Relaxed crystal structures

Sb4As2Te3 (P-6m2), relaxed in r2SCAN+rVV10:
{"group": "P-6m2", "cell": {"a": 4.079, "c": 19.919}, "sites": [["Sb", "2g", 0, 0, 0.1063], ["Sb", "2g", 0, 0, 0.3975], ["As", "2h", "1/3", "2/3", 0.3269], ["Te", "1c", "1/3", "2/3", 0], ["Te", "2i", "2/3", "1/3", 0.1966]]}

Sb4As2Te3 (P-3m1), relaxed in r2SCAN+rVV10:
{"group": "P-3m1", "cell": {"a": 4.175, "c": 17.509}, "sites": [["Te", "1a", 0, 0, 0], ["Sb", "2d", "1/3", "2/3", 0.1159], ["Te", "2d", "2/3", "1/3", 0.2157], ["As", "2c", 0, 0, 0.3564], ["Sb", "2d", "1/3", "2/3", 0.4329]]}

Sb4As2Te3 (P3m1), relaxed in r2SCAN+rVV10:
{"group": "P3m1", "cell": {"a": 4.177, "c": 17.451}, "sites": [["Te", "1a", 0, 0, 0], ["Sb", "1b", "1/3", "2/3", 0.1183], ["Te", "1c", "2/3", "1/3", 0.2176], ["As", "1a", 0, 0, 0.3581], ["Sb", "1b", "1/3", "2/3", 0.4352], ["As", "1c", "2/3", "1/3", 0.5597], ["Sb", "1a", 0, 0, 0.6369], ["Te", "1b", "1/3", "2/3", 0.7844], ["Sb", "1c", "2/3", "1/3", 0.8858]]}

Sb4As2Te3 (P-1), relaxed in r2SCAN+rVV10:
{"group": "P-1", "cell": {"a": 4.324, "b": 7.442, "c": 67.831, "alpha": 88.47, "beta": 89.6, "gamma": 90}, "sites": [["As", "2i", 0.053, 0.1116, 0.0596], ["As", "2i", 0.053, 0.6096, 0.0597], ["As", "2i", 0.4375, 0.361, 0.0581], ["As", "2i", 0.4332, 0.8609, 0.0587], ["As", "2i", 0.9381, 0.1188, 0.024], ["As", "2i", 0.9376, 0.6192, 0.0241], ["As", "2i", 0.5581, 0.3694, 0.0225], ["As", "2i", 0.5582, 0.8693, 0.0231], ["Te", "2i", 0.2905, 0.3326, 0.108], ["Te", "2i", 0.7967, 0.8333, 0.1077], ["Sb", "2i", 0.2903, 0.6619, 0.1326], ["Sb", "2i", 0.7926, 0.1595, 0.1328], ["Te", "2i", 0.286, 0.9879, 0.1617], ["Te", "2i", 0.7893, 0.4882, 0.1617], ["Sb", "2i", 0.2833, 0.3155, 0.1907], ["Sb", "2i", 0.7861, 0.815, 0.1908], ["Te", "2i", 0.2815, 0.6431, 0.2156], ["Te", "2i", 0.7819, 0.1431, 0.2156], ["Te", "2i", 0.2768, 0.9669, 0.2588], ["Te", "2i", 0.7766, 0.4668, 0.2588], ["Sb", "2i", 0.2741, 0.2942, 0.2836], ["Sb", "2i", 0.774, 0.7943, 0.2836], ["Te", "2i", 0.2708, 0.6219, 0.3126], ["Te", "2i", 0.7708, 0.1219, 0.3126], ["Sb", "2i", 0.2676, 0.9488, 0.3414], ["Sb", "2i", 0.7676, 0.4489, 0.3414], ["Te", "2i", 0.2648, 0.2768, 0.3665], ["Te", "2i", 0.7649, 0.7768, 0.3665], ["Sb", "2i", 0.2606, 0.6033, 0.4041], ["Sb", "2i", 0.7606, 0.1033, 0.4041], ["Sb", "2i", 0.2581, 0.9316, 0.4265], ["Sb", "2i", 0.7581, 0.4316, 0.4265], ["Sb", "2i", 0.2543, 0.2584, 0.4607], ["Sb", "2i", 0.7544, 0.7584, 0.4607], ["Sb", "2i", 0.2519, 0.5865, 0.4831], ["Sb", "2i", 0.7519, 0.0865, 0.4831]]}

Sb4As2Te3 (P-3m1), relaxed in r2SCAN+rVV10:
{"group": "P-3m1", "cell": {"a": 4.172, "c": 141.071}, "sites": [["Te", "2d", "2/3", "1/3", 0.0109], ["Sb", "2c", 0, 0, 0.0233], ["Te", "2d", "1/3", "2/3", 0.0376], ["Sb", "2d", "2/3", "1/3", 0.052], ["Te", "2c", 0, 0, 0.0643], ["Te", "2d", "1/3", "2/3", 0.0861], ["Sb", "2d", "2/3", "1/3", 0.0985], ["Te", "2c", 0, 0, 0.1128], ["Sb", "2d", "1/3", "2/3", 0.1272], ["Te", "2d", "2/3", "1/3", 0.1396], ["Te", "2c", 0, 0, 0.1614], ["Sb", "2d", "1/3", "2/3", 0.1737], ["Te", "2d", "2/3", "1/3", 0.1881], ["Sb", "2c", 0, 0, 0.2024], ["Te", "2d", "1/3", "2/3", 0.2148], ["Te", "2d", "2/3", "1/3", 0.2365], ["Sb", "2c", 0, 0, 0.2489], ["Te", "2d", "1/3", "2/3", 0.2632], ["Sb", "2d", "2/3", "1/3", 0.2777], ["Te", "2c", 0, 0, 0.29], ["As", "2d", "1/3", "2/3", 0.3076], ["Sb", "2d", "2/3", "1/3", 0.3171], ["As", "2c", 0, 0, 0.3327], ["Sb", "2d", "1/3", "2/3", 0.3422], ["As", "2d", "2/3", "1/3", 0.3577], ["Sb", "2c", 0, 0, 0.3672], ["As", "2d", "1/3", "2/3", 0.3827], ["Sb", "2d", "2/3", "1/3", 0.3922], ["As", "2c", 0, 0, 0.4077], ["Sb", "2d", "1/3", "2/3", 0.4172], ["As", "2d", "2/3", "1/3", 0.4327], ["Sb", "2c", 0, 0, 0.4422], ["As", "2d", "1/3", "2/3", 0.4576], ["Sb", "2d", "2/3", "1/3", 0.4671], ["As", "2c", 0, 0, 0.4824], ["Sb", "2d", "1/3", "2/3", 0.4918]]}

Sb4As2Te3 (C2/m), relaxed in r2SCAN+rVV10:
{"group": "C2/m", "cell": {"a": 14.449, "b": 4.133, "c": 9.235, "beta": 107.72}, "sites": [["Te", "2a", 0, 0, 0], ["Sb", "4i", 0.6727, 0, 0.1269], ["Te", "4i", 0.3233, 0, 0.2224], ["Sb", "4i", 0.0244, 0, 0.3503], ["As", "4i", 0.6539, 0, 0.4211]]}

Sb4As2Te3 (P-1), relaxed in r2SCAN+rVV10:
{"group": "P-1", "cell": {"a": 4.307, "b": 7.423, "c": 68.543, "alpha": 88.56, "beta": 89.38, "gamma": 90}, "sites": [["As", "2i", 0.0477, 0.1119, 0.0593], ["As", "2i", 0.0478, 0.6091, 0.0593], ["As", "2i", 0.4354, 0.3608, 0.0577], ["As", "2i", 0.4297, 0.8607, 0.0584], ["As", "2i", 0.9383, 0.1187, 0.0239], ["As", "2i", 0.9373, 0.6186, 0.0239], ["As", "2i", 0.5558, 0.3692, 0.0222], ["As", "2i", 0.5569, 0.869, 0.0231], ["Sb", "2i", 0.3148, 0.3313, 0.1055], ["Sb", "2i", 0.8219, 0.8329, 0.1047], ["Sb", "2i", 0.3185, 0.6628, 0.1273], ["Sb", "2i", 0.8109, 0.1583, 0.1276], ["Sb", "2i", 0.3091, 0.9867, 0.1617], ["Sb", "2i", 0.8096, 0.4868, 0.1616], ["Sb", "2i", 0.3058, 0.3157, 0.1839], ["Sb", "2i", 0.8048, 0.8148, 0.1839], ["Te", "2i", 0.299, 0.6416, 0.2216], ["Te", "2i", 0.7988, 0.1416, 0.2217], ["Sb", "2i", 0.2947, 0.9697, 0.2465], ["Sb", "2i", 0.7947, 0.4697, 0.2465], ["Te", "2i", 0.2898, 0.2969, 0.2751], ["Te", "2i", 0.7896, 0.7969, 0.2751], ["Sb", "2i", 0.2847, 0.6245, 0.3039], ["Sb", "2i", 0.7847, 0.1246, 0.3039], ["Te", "2i", 0.2805, 0.9522, 0.3285], ["Te", "2i", 0.7803, 0.4522, 0.3285], ["Te", "2i", 0.2725, 0.2767, 0.3715], ["Te", "2i", 0.7726, 0.7767, 0.3715], ["Sb", "2i", 0.2683, 0.6048, 0.3962], ["Sb", "2i", 0.7683, 0.1048, 0.3962], ["Te", "2i", 0.2633, 0.9322, 0.425], ["Te", "2i", 0.7633, 0.4322, 0.425], ["Sb", "2i", 0.2583, 0.2595, 0.4538], ["Sb", "2i", 0.7583, 0.7596, 0.4538], ["Te", "2i", 0.254, 0.5875, 0.4784], ["Te", "2i", 0.754, 0.0876, 0.4784]]}

Sb4As2Te3 (P3m1), relaxed in r2SCAN+rVV10:
{"group": "P3m1", "cell": {"a": 4.192, "c": 17.119}, "sites": [["Te", "1a", 0, 0, 0], ["Sb", "1b", "1/3", "2/3", 0.1018], ["As", "1c", "2/3", "1/3", 0.205], ["Sb", "1a", 0, 0, 0.2914], ["Te", "1b", "1/3", "2/3", 0.411], ["Sb", "1c", "2/3", "1/3", 0.5281], ["Te", "1a", 0, 0, 0.6306], ["As", "1b", "1/3", "2/3", 0.7723], ["Sb", "1c", "2/3", "1/3", 0.8513]]}

Sb4As2Te3 (Cm), relaxed in r2SCAN+rVV10:
{"group": "Cm", "cell": {"a": 7.5, "b": 4.161, "c": 34.069, "beta": 91.44}, "sites": [["Sb", "2a", 0, 0, 0], ["Sb", "2a", 0.0042, 0, 0.7104], ["Sb", "2a", 0.0839, 0, 0.1883], ["Sb", "2a", 0.3218, 0, 0.9044], ["Sb", "2a", 0.3647, 0, 0.6125], ["Sb", "2a", 0.6596, 0, 0.8077], ["Sb", "2a", 0.7322, 0, 0.4933], ["Sb", "2a", 0.7523, 0, 0.3056], ["As", "2a", 0.0384, 0, 0.8518], ["As", "2a", 0.3798, 0, 0.7541], ["As", "2a", 0.7044, 0, 0.9491], ["As", "2a", 0.7279, 0, 0.6555], ["Te", "2a", 0.0766, 0, 0.5512], ["Te", "2a", 0.093, 0, 0.3559], ["Te", "2a", 0.3835, 0, 0.0515], ["Te", "2a", 0.4124, 0, 0.4422], ["Te", "2a", 0.4239, 0, 0.2468], ["Te", "2a", 0.7529, 0, 0.1379]]}

Sb4As2Te3 (Cm), no spin, relaxed in r2SCAN+rVV10:
{"group": "Cm", "cell": {"a": 7.508, "b": 4.169, "c": 136.116, "beta": 91.48}, "sites": [["Te", "2a", 0, 0, 0], ["Sb", "2a", 0.3325, 0, 0.0126], ["Te", "2a", 0.6719, 0, 0.0273], ["Sb", "2a", 1.0033, 0, 0.0419], ["Te", "2a", 0.3423, 0, 0.0545], ["Te", "2a", 0.6807, 0, 0.0765], ["Sb", "2a", 0.0164, 0, 0.089], ["Te", "2a", 0.3509, 0, 0.1037], ["Sb", "2a", 0.6848, 0, 0.1183], ["Te", "2a", 0.021, 0, 0.1309], ["Te", "2a", 0.3564, 0, 0.1529], ["Sb", "2a", 0.6924, 0, 0.1655], ["Te", "2a", 0.0265, 0, 0.1801], ["Sb", "2a", 0.3606, 0, 0.1947], ["Te", "2a", 0.6966, 0, 0.2073], ["Te", "2a", 0.0318, 0, 0.2293], ["Sb", "2a", 0.3678, 0, 0.2419], ["Te", "2a", 0.7019, 0, 0.2566], ["Sb", "2a", 0.036, 0, 0.2712], ["Te", "2a", 0.372, 0, 0.2838], ["Te", "2a", 0.7072, 0, 0.3058], ["Sb", "2a", 0.0432, 0, 0.3184], ["Te", "2a", 0.3773, 0, 0.333], ["Sb", "2a", 0.7113, 0, 0.3476], ["Te", "2a", 0.0473, 0, 0.3602], ["Te", "2a", 0.3824, 0, 0.3822], ["Sb", "2a", 0.7183, 0, 0.3948], ["Te", "2a", 0.0524, 0, 0.4094], ["Sb", "2a", 0.3863, 0, 0.4241], ["Te", "2a", 0.7225, 0, 0.4366], ["Te", "2a", 0.0559, 0, 0.4586], ["Sb", "2a", 0.3902, 0, 0.4712], ["Te", "2a", 0.7258, 0, 0.4858], ["Sb", "2a", 0.0568, 0, 0.5005], ["Te", "2a", 0.3951, 0, 0.5131], ["Te", "2a", 0.7121, 0, 0.5346], ["Sb", "2a", 0.0316, 0, 0.5474], ["Te", "2a", 0.3762, 0, 0.5619], ["Sb", "2a", 0.663, 0, 0.5772], ["As", "2a", 0.0263, 0, 0.5879], ["Sb", "2a", 0.3016, 0, 0.6016], ["As", "2a", 0.6778, 0, 0.6126], ["Sb", "2a", -0.0442, 0, 0.6259], ["As", "2a", 0.3347, 0, 0.637], ["Sb", "2a", 0.6138, 0, 0.6502], ["As", "2a", -0.0062, 0, 0.6613], ["Sb", "2a", 0.2732, 0, 0.6745], ["As", "2a", 0.6539, 0, 0.6857], ["Sb", "2a", -0.0666, 0, 0.6988], ["As", "2a", 0.3146, 0, 0.71], ["Sb", "2a", 0.5943, 0, 0.7231], ["As", "2a", -0.0242, 0, 0.7343], ["Sb", "2a", 0.2556, 0, 0.7474], ["As", "2a", 0.6374, 0, 0.7586], ["Sb", "2a", 0.9173, 0, 0.7717], ["As", "2a", 0.2993, 0, 0.783], ["Sb", "2a", 0.5792, 0, 0.796], ["As", "2a", -0.0387, 0, 0.8073], ["Sb", "2a", 0.2413, 0, 0.8203], ["As", "2a", 0.6234, 0, 0.8316], ["Sb", "2a", 0.9036, 0, 0.8446], ["As", "2a", 0.2857, 0, 0.8559], ["Sb", "2a", 0.566, 0, 0.8689], ["As", "2a", 0.9481, 0, 0.8802], ["Sb", "2a", 0.2287, 0, 0.8932], ["As", "2a", 0.6109, 0, 0.9045], ["Sb", "2a", 0.8922, 0, 0.9175], ["As", "2a", 0.2747, 0, 0.9288], ["Sb", "2a", 0.5587, 0, 0.9417], ["As", "2a", 0.9443, 0, 0.953], ["Sb", "2a", 0.2399, 0, 0.9656], ["Te", "2a", 0.625, 0, 0.9786]]}
